Relaxed structures: P63/mmc MoTe2(0001) on I4/mmm Ba2ZrS4(001)

12 cells of MoTe2(0001) on 5 of Ba2ZrS4(001), with [11-20] along [1-10]; the film is strained by −1.1% and −4.9% in the plane and +2.6% along its normal. The learned potential PET-MAD placed the film on the substrate, for up to three pairs of terminations. DFT then relaxed up to 6 Å on each side of the interface, with the rest of the substrate held and the rest of the film rigid, and the same atoms of each slab alone.

The interface (30 Ba, 48 Mo, 60 S, 96 Te and 15 Zr atoms), relaxed in r2SCAN+rVV10:
249
Lattice="4.9585 4.9585 0 -14.8754 9.917 0 0 0 64" pbc="T T F"
S -4.964 4.953 7.236
S -0.006 4.953 7.236
S 4.952 4.953 7.236
S -9.923 9.911 7.236
S -4.964 9.911 7.236
Ba -2.472 2.478 7.67
Ba -7.431 7.436 7.67
Ba -2.472 7.436 7.67
Ba -12.389 12.395 7.67
Ba -7.431 12.395 7.67
S 0.006 2.477 9.809
Zr -4.955 4.956 9.774
S -2.478 4.956 9.809
Zr 0.003 4.956 9.774
S 2.48 4.956 9.809
S -9.911 7.435 9.809
S -4.952 7.435 9.809
S 0.006 7.435 9.809
Zr -14.872 9.915 9.774
S -12.395 9.915 9.809
Zr -9.914 9.915 9.774
S -7.437 9.915 9.809
Zr -4.955 9.915 9.774
S -2.478 9.915 9.809
S -9.911 12.393 9.809
Ba -2.479 2.479 12.045
Ba 2.479 2.479 12.045
Ba -7.438 7.438 12.045
Ba -2.479 7.438 12.045
Ba -7.438 12.396 12.045
S 0 0 12.388
S -4.959 4.958 12.388
S 0 4.958 12.388
S -9.917 9.917 12.388
S -4.959 9.917 12.388
S -2.479 2.479 15.111
S 2.479 2.479 15.111
S -7.438 7.438 15.111
S -2.479 7.438 15.111
S -7.438 12.396 15.111
Ba 0 0 15.454
Ba -4.959 4.958 15.454
Ba 0 4.958 15.454
Ba -9.917 9.917 15.454
Ba -4.959 9.917 15.454
Zr -2.479 2.479 17.691
S 0 2.479 17.691
Zr 2.479 2.479 17.691
S -7.438 4.959 17.691
S -2.479 4.958 17.691
S 2.479 4.958 17.691
S -9.917 7.438 17.691
Zr -7.438 7.438 17.691
S -4.959 7.438 17.691
Zr -2.479 7.438 17.691
S 0 7.438 17.691
S -12.396 9.917 17.691
S -7.438 9.917 17.691
S -9.917 12.396 17.691
Zr -7.438 12.396 17.691
Ba 0 0 19.927
Ba -4.959 4.958 19.927
Ba 0 4.958 19.927
Ba -9.917 9.917 19.927
Ba -4.959 9.917 19.927
S -2.479 2.479 20.27
S 2.479 2.479 20.27
S -7.438 7.438 20.27
S -2.479 7.438 20.27
S -7.438 12.396 20.27
S 0 0 22.993
S -4.959 4.958 22.993
S 0 4.958 22.993
S -9.917 9.917 22.993
S -4.959 9.917 22.993
Ba -2.479 2.479 23.336
Ba 2.479 2.479 23.336
Ba -7.438 7.438 23.336
Ba -2.479 7.438 23.336
Ba -7.438 12.396 23.336
S 2.484 4.948 25.521
S -7.441 4.97 25.535
S -9.94 7.444 25.526
S -0.002 7.435 25.523
S -0.007 2.48 25.619
Zr -4.961 4.958 25.604
S -2.479 4.959 25.64
Zr 0.003 4.956 25.593
S -4.951 7.439 25.65
S -12.403 9.938 25.591
Zr -9.922 9.918 25.597
S -7.439 9.902 25.6
Zr -4.964 9.922 25.595
S -9.898 12.392 25.57
Zr -9.917 14.873 25.598
Ba -2.532 2.412 27.751
Ba 2.511 2.525 27.775
Ba -7.52 7.408 27.754
Ba -2.411 7.501 27.753
Ba -7.423 12.41 27.777
S -5.064 4.827 28.137
S 4.892 4.893 28.141
S 0.14 5.038 28.132
S -9.944 9.879 28.136
S -4.896 10.058 28.13
Te -0.135 1.542 31.373
Te -3.448 2.357 31.421
Te 2.337 3.995 31.377
Te -0.991 4.817 31.424
Te -4.242 5.661 31.447
Te -7.554 6.462 31.417
Te -10.862 7.284 31.372
Te -1.795 8.118 31.439
Te -5.08 8.912 31.429
Te -8.359 9.757 31.382
Te -11.709 10.6 31.35
Te -9.207 13.065 31.359
Mo 0.431 3.434 33.228
Mo 2.922 5.904 33.212
Mo -0.395 6.721 33.249
Mo -10.305 9.218 33.183
Mo -13.623 10.039 33.184
Mo -4.529 10.854 33.222
Mo -7.823 11.684 33.211
Mo -11.13 12.511 33.19
Mo -2.876 4.254 33.278
Mo -6.166 5.081 33.251
Mo -3.697 7.559 33.294
Mo -6.999 8.38 33.257
Te -0.12 1.501 35.044
Te 2.366 3.981 35.039
Te -10.875 7.313 35.035
Te -11.704 10.6 35.017
Te -9.221 13.083 35.025
Te -3.425 2.312 35.075
Te -0.945 4.807 35.091
Te -4.267 5.639 35.113
Te -7.582 6.466 35.073
Te -1.767 8.125 35.095
Te -5.099 8.966 35.095
Te -8.412 9.785 35.051
Te 0.439 3.417 38.607
Te -2.867 4.244 38.607
Te -6.173 5.07 38.607
Te 2.918 5.897 38.607
Te -0.388 6.723 38.607
Te -3.693 7.55 38.607
Te -6.999 8.376 38.607
Te -10.305 9.202 38.607
Te -13.61 10.029 38.607
Te -4.52 10.855 38.607
Te -7.825 11.682 38.607
Te -11.131 12.508 38.607
Mo -0.123 1.5 40.443
Mo -3.429 2.327 40.443
Mo 2.356 3.98 40.443
Mo -0.95 4.806 40.443
Mo -4.255 5.633 40.443
Mo -7.561 6.459 40.443
Mo -10.867 7.285 40.443
Mo -1.776 8.112 40.443
Mo -5.082 8.938 40.443
Mo -8.387 9.765 40.443
Mo -11.693 10.591 40.443
Mo -9.214 13.07 40.443
Te 0.439 3.417 42.281
Te -2.867 4.244 42.281
Te -6.172 5.07 42.281
Te 2.918 5.896 42.281
Te -0.387 6.723 42.281
Te -3.693 7.549 42.281
Te -6.999 8.376 42.281
Te -10.304 9.202 42.281
Te -13.61 10.028 42.281
Te -4.519 10.855 42.281
Te -7.825 11.681 42.281
Te -11.131 12.508 42.281
Te -0.124 1.5 45.912
Te -3.43 2.326 45.912
Te 2.355 3.979 45.912
Te -0.951 4.805 45.912
Te -4.256 5.632 45.912
Te -7.562 6.458 45.912
Te -10.868 7.285 45.912
Te -1.777 8.111 45.912
Te -5.083 8.937 45.912
Te -8.388 9.764 45.912
Te -11.694 10.59 45.912
Te -9.215 13.069 45.912
Mo 0.437 3.416 47.748
Mo -2.869 4.242 47.748
Mo -6.174 5.069 47.748
Mo 2.916 5.895 47.748
Mo -0.39 6.722 47.748
Mo -3.695 7.548 47.748
Mo -7.001 8.375 47.748
Mo -10.307 9.201 47.748
Mo -13.612 10.027 47.748
Mo -4.522 10.854 47.748
Mo -7.827 11.68 47.748
Mo -11.133 12.507 47.748
Te -0.124 1.5 49.585
Te -3.43 2.326 49.585
Te 2.355 3.979 49.585
Te -0.951 4.806 49.585
Te -4.256 5.632 49.585
Te -7.562 6.459 49.585
Te -10.868 7.285 49.585
Te -1.777 8.111 49.585
Te -5.083 8.938 49.585
Te -8.389 9.764 49.585
Te -11.694 10.591 49.585
Te -9.215 13.07 49.585
Te 0.445 3.407 53.115
Te -2.86 4.233 53.115
Te -6.166 5.06 53.115
Te 2.925 5.886 53.115
Te -0.381 6.713 53.115
Te -3.687 7.539 53.115
Te -6.992 8.365 53.115
Te -10.298 9.192 53.115
Te -13.604 10.018 53.115
Te -4.513 10.845 53.115
Te -7.819 11.671 53.115
Te -11.124 12.498 53.115
Mo -0.118 1.491 54.95
Mo -3.424 2.318 54.95
Mo 2.361 3.97 54.95
Mo -0.944 4.797 54.95
Mo -4.25 5.623 54.95
Mo -7.556 6.45 54.95
Mo -10.861 7.276 54.95
Mo -1.771 8.102 54.95
Mo -5.076 8.929 54.95
Mo -8.382 9.755 54.95
Mo -11.688 10.582 54.95
Mo -9.208 13.061 54.95
Te 0.446 3.408 56.78
Te -2.86 4.234 56.78
Te -6.165 5.06 56.78
Te 2.925 5.887 56.78
Te -0.38 6.713 56.78
Te -3.686 7.54 56.78
Te -6.992 8.366 56.78
Te -10.297 9.192 56.78
Te -13.603 10.019 56.78
Te -4.512 10.845 56.78
Te -7.818 11.672 56.78
Te -11.124 12.498 56.78

The strained slab of P63/mmc MoTe2(0001) alone (48 Mo and 96 Te atoms), relaxed in r2SCAN+rVV10:
144
Lattice="4.9585 4.9585 0 -14.8754 9.917 0 0 0 38.4" pbc="T T F"
Te -0.126 1.514 6.512
Te -3.433 2.34 6.512
Te 2.353 3.993 6.512
Te -0.953 4.819 6.512
Te -4.259 5.646 6.512
Te -7.565 6.473 6.512
Te -10.87 7.299 6.512
Te -1.78 8.125 6.512
Te -5.085 8.952 6.512
Te -8.391 9.778 6.511
Te -11.696 10.605 6.512
Te -9.217 13.084 6.511
Mo 0.434 3.43 8.342
Mo -2.872 4.256 8.342
Mo -6.179 5.083 8.342
Mo 2.913 5.91 8.342
Mo -0.393 6.736 8.342
Mo -3.699 7.562 8.342
Mo -7.004 8.389 8.342
Mo -10.309 9.216 8.342
Mo -13.615 10.041 8.342
Mo -4.525 10.868 8.342
Mo -7.831 11.694 8.342
Mo -11.136 12.521 8.342
Te -0.126 1.514 10.178
Te -3.433 2.34 10.178
Te 2.353 3.993 10.178
Te -0.953 4.819 10.178
Te -4.259 5.645 10.178
Te -7.565 6.473 10.178
Te -10.871 7.299 10.177
Te -1.78 8.125 10.178
Te -5.086 8.952 10.178
Te -8.391 9.778 10.178
Te -11.696 10.605 10.178
Te -9.217 13.084 10.178
Te 0.447 3.421 13.716
Te -2.859 4.247 13.716
Te -6.165 5.074 13.716
Te 2.926 5.9 13.716
Te -0.38 6.726 13.716
Te -3.686 7.553 13.716
Te -6.991 8.379 13.716
Te -10.297 9.206 13.716
Te -13.602 10.032 13.716
Te -4.512 10.859 13.716
Te -7.818 11.685 13.716
Te -11.123 12.511 13.716
Mo -0.115 1.504 15.552
Mo -3.421 2.33 15.552
Mo 2.364 3.983 15.552
Mo -0.942 4.81 15.552
Mo -4.247 5.636 15.552
Mo -7.553 6.462 15.552
Mo -10.859 7.289 15.552
Mo -1.768 8.115 15.552
Mo -5.074 8.942 15.552
Mo -8.379 9.768 15.552
Mo -11.685 10.595 15.552
Mo -9.206 13.074 15.552
Te 0.447 3.421 17.39
Te -2.859 4.247 17.39
Te -6.164 5.073 17.39
Te 2.926 5.9 17.39
Te -0.38 6.726 17.39
Te -3.685 7.553 17.39
Te -6.991 8.379 17.39
Te -10.297 9.206 17.39
Te -13.602 10.032 17.39
Te -4.512 10.858 17.39
Te -7.817 11.685 17.39
Te -11.123 12.511 17.39
Te -0.117 1.503 21.021
Te -3.422 2.33 21.021
Te 2.363 3.982 21.021
Te -0.943 4.809 21.021
Te -4.249 5.635 21.021
Te -7.554 6.462 21.021
Te -10.86 7.288 21.021
Te -1.769 8.114 21.021
Te -5.075 8.941 21.021
Te -8.381 9.767 21.021
Te -11.686 10.594 21.021
Te -9.207 13.073 21.021
Mo 0.445 3.42 22.857
Mo -2.861 4.246 22.857
Mo -6.167 5.072 22.857
Mo 2.924 5.899 22.857
Mo -0.382 6.725 22.857
Mo -3.687 7.552 22.857
Mo -6.993 8.378 22.857
Mo -10.299 9.204 22.857
Mo -13.604 10.031 22.857
Mo -4.514 10.857 22.857
Mo -7.819 11.684 22.857
Mo -11.125 12.51 22.857
Te -0.117 1.504 24.694
Te -3.422 2.33 24.694
Te 2.363 3.983 24.694
Te -0.943 4.809 24.694
Te -4.249 5.636 24.694
Te -7.554 6.462 24.694
Te -10.86 7.288 24.694
Te -1.769 8.115 24.694
Te -5.075 8.941 24.694
Te -8.381 9.768 24.694
Te -11.686 10.594 24.694
Te -9.207 13.073 24.694
Te 0.453 3.41 28.224
Te -2.852 4.237 28.224
Te -6.158 5.063 28.224
Te 2.932 5.89 28.224
Te -0.373 6.716 28.224
Te -3.679 7.542 28.224
Te -6.984 8.369 28.224
Te -10.29 9.195 28.224
Te -13.596 10.022 28.224
Te -4.505 10.848 28.224
Te -7.811 11.675 28.224
Te -11.117 12.501 28.224
Mo -0.11 1.495 30.059
Mo -3.416 2.321 30.059
Mo 2.369 3.974 30.059
Mo -0.937 4.8 30.059
Mo -4.242 5.627 30.059
Mo -7.548 6.453 30.059
Mo -10.854 7.279 30.059
Mo -1.763 8.106 30.059
Mo -5.069 8.932 30.059
Mo -8.374 9.759 30.059
Mo -11.68 10.585 30.059
Mo -9.201 13.064 30.059
Te 0.454 3.411 31.889
Te -2.852 4.237 31.889
Te -6.157 5.064 31.889
Te 2.933 5.89 31.889
Te -0.373 6.717 31.889
Te -3.678 7.543 31.889
Te -6.984 8.369 31.889
Te -10.29 9.196 31.889
Te -13.595 10.022 31.889
Te -4.505 10.849 31.889
Te -7.81 11.675 31.889
Te -11.116 12.502 31.889
